Relaxed crystal structures

Bi4Ti3O12 (I4/mmm), relaxed in r2SCAN:
{"group": "I4/mmm", "cell": {"a": 3.811, "c": 32.764}, "sites": [["Bi", "4e", 0, 0, 0.0668], ["Bi", "4e", 0, 0, 0.2114], ["Ti", "2b", 0, 0, 0.5], ["Ti", "4e", 0, 0, 0.372], ["O", "4c", 0, 0.5, 0], ["O", "4d", 0, 0.5, 0.25], ["O", "4e", 0, 0, 0.4402], ["O", "4e", 0, 0, 0.3178], ["O", "8g", 0, 0.5, 0.1156]]}

Na4Bi2O5 (P-3m1), relaxed in r2SCAN:
{"group": "P-3m1", "cell": {"a": 3.97, "c": 13.635}, "sites": [["O", "1a", 0, 0, 0], ["Na", "2d", "1/3", "2/3", 0.0522], ["Na", "2c", 0, 0, 0.1828], ["O", "2d", "1/3", "2/3", 0.217], ["Bi", "2d", "1/3", "2/3", 0.3645], ["O", "2c", 0, 0, 0.3617]]}

Na5BiO4 (P-1), relaxed in r2SCAN:
{"group": "P-1", "cell": {"a": 5.565, "b": 6.776, "c": 9.623, "alpha": 99.87, "beta": 103.7, "gamma": 61.3}, "sites": [["Bi", "2i", 0.2029, 0.7002, 0.0855], ["O", "2i", 0.3006, 0.9517, 0.0787], ["O", "2i", 0.61, 0.4542, 0.1772], ["O", "2i", 0.0399, 0.854, 0.2924], ["O", "2i", 0.3091, 0.2996, 0.4451], ["Na", "2i", 0.0767, 0.1719, 0.2543], ["Na", "2i", 0.595, 0.0984, 0.1455], ["Na", "2i", 0.4387, 0.539, 0.3777], ["Na", "2i", 0.8833, 0.6039, 0.3466], ["Na", "2i", 0.2669, -0.012, 0.5161]]}

Ca6Bi2O9 (P2), relaxed in r2SCAN:
{"group": "P2", "cell": {"a": 5.85, "b": 3.451, "c": 13.141, "beta": 92.78}, "sites": [["Ca", "1a", 0, 0, 0], ["Ca", "1c", 0.5, 0.4976, 0], ["Ca", "2e", 0.3513, -0.0087, 0.2216], ["Ca", "2e", 0.8554, 0.5047, 0.2006], ["O", "2e", 0.6748, -0.0008, 0.1024], ["O", "2e", 0.1828, 0.497, 0.1079], ["O", "2e", 0.001, 0.0069, 0.3018], ["O", "2e", 0.5701, 0.4766, 0.3154], ["Bi", "2e", 0.7707, 0.061, 0.4159], ["O", "1b", 0, 0.4763, 0.5]]}

Sr6Bi2O9 (P2), relaxed in r2SCAN:
{"group": "P2", "cell": {"a": 6.257, "b": 3.693, "c": 13.533, "beta": 92.84}, "sites": [["Sr", "1a", 0, 0, 0], ["Sr", "1c", 0.5, 0.4955, 0], ["Sr", "2e", 0.3507, -0.0174, 0.2351], ["Sr", "2e", 0.8537, 0.509, 0.208], ["O", "2e", 0.6742, -0.0002, 0.1064], ["O", "2e", 0.1849, 0.4908, 0.1143], ["O", "2e", 0.9929, 0.0123, 0.3135], ["O", "2e", 0.5805, 0.4505, 0.3312], ["Bi", "2e", 0.779, 0.0872, 0.4245], ["O", "1b", 0, 0.4603, 0.5]]}

Bi2Cd6O9 (P2), relaxed in r2SCAN:
{"group": "P2", "cell": {"a": 5.688, "b": 3.414, "c": 13.118, "beta": 92.98}, "sites": [["Cd", "1a", 0, 0, 0], ["Cd", "1c", 0.5, 0.4976, 0], ["Cd", "2e", 0.3537, -0.0052, 0.2167], ["Cd", "2e", 0.8586, 0.5001, 0.1965], ["O", "2e", 0.6764, -0.0028, 0.0997], ["O", "2e", 0.1895, 0.5034, 0.1075], ["O", "2e", 0.0054, -0.0032, 0.2994], ["O", "2e", 0.5691, 0.4636, 0.3128], ["Bi", "2e", 0.7677, 0.0356, 0.4132], ["O", "1b", 0, 0.4598, 0.5]]}

Ca7Bi2O10 (P2), no spin, relaxed in r2SCAN:
{"group": "P2", "cell": {"a": 4.806, "b": 3.46, "c": 17.236, "beta": 94.42}, "sites": [["Ca", "1a", 0, 0, 0], ["O", "1c", 0.5, 0.0006, 0], ["Ca", "2e", 0.527, 0.5005, 0.0978], ["O", "2e", 0.0275, 0.4992, 0.0993], ["Ca", "2e", 0.0546, 0, 0.1966], ["O", "2e", 0.5536, 0.0035, 0.1932], ["Ca", "2e", 0.5826, 0.5182, 0.2939], ["O", "2e", 0.091, 0.4864, 0.2976], ["Bi", "2e", 0.0841, 0.0754, 0.4069], ["O", "2e", 0.6649, 0.0202, 0.3756], ["O", "1b", 0, 0.5007, 0.5]]}

Tl5BiO4 (P1), relaxed in r2SCAN:
{"group": "P1", "cell": {"a": 5.999, "b": 6.871, "c": 12.237, "alpha": 89.66, "beta": 85.87, "gamma": 89.04}, "sites": [["O", "1a", 0, 0, 0], ["O", "1a", 0.0048, 0.4952, 0.0062], ["O", "1a", 0.5019, 0.2478, 0.0017], ["O", "1a", 0.5001, 0.7467, -0.0003], ["Tl", "1a", 0.3141, -0.0042, 0.128], ["Tl", "1a", 0.3201, 0.4974, 0.129], ["Tl", "1a", 0.8156, 0.2448, 0.1274], ["Tl", "1a", 0.8157, 0.7481, 0.1286], ["Tl", "1a", 0.6846, -0.0018, 0.8731], ["Tl", "1a", 0.6906, 0.4982, 0.8765], ["Tl", "1a", 0.187, 0.2489, 0.8776], ["Tl", "1a", 0.1865, 0.7475, 0.8751], ["Bi", "1a", 0.5793, 0.0207, 0.4297], ["Bi", "1a", 0.0576, 0.0204, 0.5751], ["Tl", "1a", 0.9659, 0.4594, 0.4], ["Tl", "1a", 0.4359, 0.4593, 0.6032], ["O", "1a", 0.8827, 0.8611, 0.4646], ["O", "1a", 0.3715, 0.8611, 0.5407], ["O", "1a", 0.23, 0.2367, 0.4819], ["O", "1a", 0.7246, 0.2364, 0.522]]}

Tl8Bi2O7 (P2), no spin, relaxed in r2SCAN:
{"group": "P2", "cell": {"a": 6.134, "b": 3.575, "c": 18.054, "beta": 83.04}, "sites": [["O", "1a", 0, 0.5, 0], ["O", "1c", 0.5, -0.0017, 0], ["Tl", "2e", 0.1377, -0.0005, 0.0836], ["Tl", "2e", 0.6362, 0.499, 0.084], ["Tl", "2e", 0.4049, 0.9834, 0.316], ["Tl", "2e", 0.9068, 0.5031, 0.2737], ["O", "2e", 0.0141, -0.0012, 0.3572], ["O", "2e", 0.6122, 0.4566, 0.3878], ["Bi", "2e", 0.7821, 0.0575, 0.4506], ["O", "1b", 0, 0.4463, 0.5]]}

Tl8Bi2O7 (P2), relaxed in r2SCAN:
{"group": "P2", "cell": {"a": 6.133, "b": 3.576, "c": 18.053, "beta": 83.04}, "sites": [["O", "1a", 0, 0.5, 0], ["O", "1c", 0.5, -0.002, 0], ["Tl", "2e", 0.1378, -0.0006, 0.0836], ["Tl", "2e", 0.6362, 0.4987, 0.084], ["Tl", "2e", 0.4049, 0.983, 0.3159], ["Tl", "2e", 0.9069, 0.5027, 0.2737], ["O", "2e", 0.0142, -0.0016, 0.3572], ["O", "2e", 0.6123, 0.4561, 0.3878], ["Bi", "2e", 0.7821, 0.0573, 0.4505], ["O", "1b", 0, 0.4458, 0.5]]}

Tl5BiO4 (P-1), no spin, relaxed in r2SCAN:
{"group": "P-1", "cell": {"a": 6.084, "b": 12.61, "c": 6.851, "alpha": 111.18, "beta": 100.8, "gamma": 93.46}, "sites": [["O", "2i", 0.267, 0.0662, 0.0291], ["O", "2i", 0.7964, 0.2367, 0.0445], ["O", "2i", 0.2725, 0.3298, 0.0411], ["O", "2i", 0.8866, 0.4849, 0.1401], ["Tl", "2i", 0.6486, 0.1121, 0.2531], ["Tl", "2i", 0.8893, 0.0418, 0.7776], ["Tl", "2i", 0.1668, 0.2574, 0.2993], ["Tl", "2i", 0.4125, 0.1756, 0.7946], ["Tl", "2i", 0.6681, 0.4114, 0.3209], ["Bi", "2i", -0.0376, 0.3534, 0.8829]]}

Tl5BiO4 (P1), no spin, relaxed in r2SCAN:
{"group": "P1", "cell": {"a": 6.053, "b": 12.777, "c": 7.457, "alpha": 122.18, "beta": 87.73, "gamma": 97.14}, "sites": [["O", "1a", 0, 0, 0], ["O", "1a", 0.5464, 0.1437, 0.0088], ["O", "1a", 0.4557, 0.8605, 0.9877], ["O", "1a", 0.0993, 0.2757, -0.0099], ["O", "1a", 0.8895, 0.726, 1.0282], ["O", "1a", 0.5263, 0.4251, 0.0639], ["O", "1a", 0.47, 0.5738, 0.9335], ["O", "1a", 0.0236, 0.524, 0.0618], ["Tl", "1a", 0.3299, 0.0669, 0.2388], ["Tl", "1a", 0.6651, 0.9329, 0.7624], ["Tl", "1a", 0.869, 0.2172, 0.2455], ["Tl", "1a", 0.1281, 0.785, 0.7599], ["Tl", "1a", 0.2028, 0.0672, 0.7622], ["Tl", "1a", 0.7857, 0.9354, 0.2426], ["Tl", "1a", 0.3822, 0.3528, 0.2853], ["Tl", "1a", 0.6165, 0.6494, 0.7231], ["Tl", "1a", 0.7242, 0.2328, 0.8035], ["Tl", "1a", 0.2577, 0.7617, 0.2039], ["Bi", "1a", 0.2448, 0.3986, 0.8696], ["Bi", "1a", 0.7302, 0.6115, 0.1575]]}

Tl5BiO4 (P1), no spin, relaxed in r2SCAN:
{"group": "P1", "cell": {"a": 6.145, "b": 12.476, "c": 6.881, "alpha": 108.12, "beta": 98.58, "gamma": 98.37}, "sites": [["O", "1a", 0, 0, 0], ["O", "1a", 0.5555, 0.157, 0.0264], ["O", "1a", 0.4476, 0.8644, 0.9628], ["O", "1a", 0.1125, 0.285, 1.0097], ["O", "1a", 0.8714, 0.7036, -0.0036], ["O", "1a", 0.5387, 0.4202, 0.0218], ["O", "1a", 0.4201, 0.606, 0.9812], ["O", "1a", 0.0436, 0.5237, 0.1283], ["Tl", "1a", 0.3741, 0.0373, 0.2306], ["Tl", "1a", 0.6187, 0.9706, 0.7621], ["Tl", "1a", 0.9261, 0.1951, 0.2479], ["Tl", "1a", 0.0673, 0.8129, 0.7585], ["Tl", "1a", 0.1612, 0.1053, 0.7739], ["Tl", "1a", 0.8142, 0.9003, 0.22], ["Tl", "1a", 0.4587, 0.3306, 0.2837], ["Tl", "1a", 0.5279, 0.676, 0.7205], ["Tl", "1a", 0.6816, 0.2567, 0.7959], ["Tl", "1a", 0.2722, 0.7459, 0.2218], ["Bi", "1a", 0.1957, 0.4322, 0.8949], ["Bi", "1a", 0.7473, 0.5956, 0.1659]]}

Tl5BiO4 (P-1), relaxed in r2SCAN:
{"group": "P-1", "cell": {"a": 6.084, "b": 12.609, "c": 6.851, "alpha": 111.18, "beta": 100.8, "gamma": 93.45}, "sites": [["O", "2i", 0.267, 0.0661, 0.0291], ["O", "2i", 0.7964, 0.2367, 0.0444], ["O", "2i", 0.2724, 0.3299, 0.0412], ["O", "2i", 0.8864, 0.4849, 0.14], ["Tl", "2i", 0.6486, 0.1121, 0.2531], ["Tl", "2i", 0.8893, 0.0418, 0.7776], ["Tl", "2i", 0.1667, 0.2574, 0.2993], ["Tl", "2i", 0.4125, 0.1756, 0.7947], ["Tl", "2i", 0.6681, 0.4115, 0.3209], ["Bi", "2i", -0.0376, 0.3534, 0.883]]}
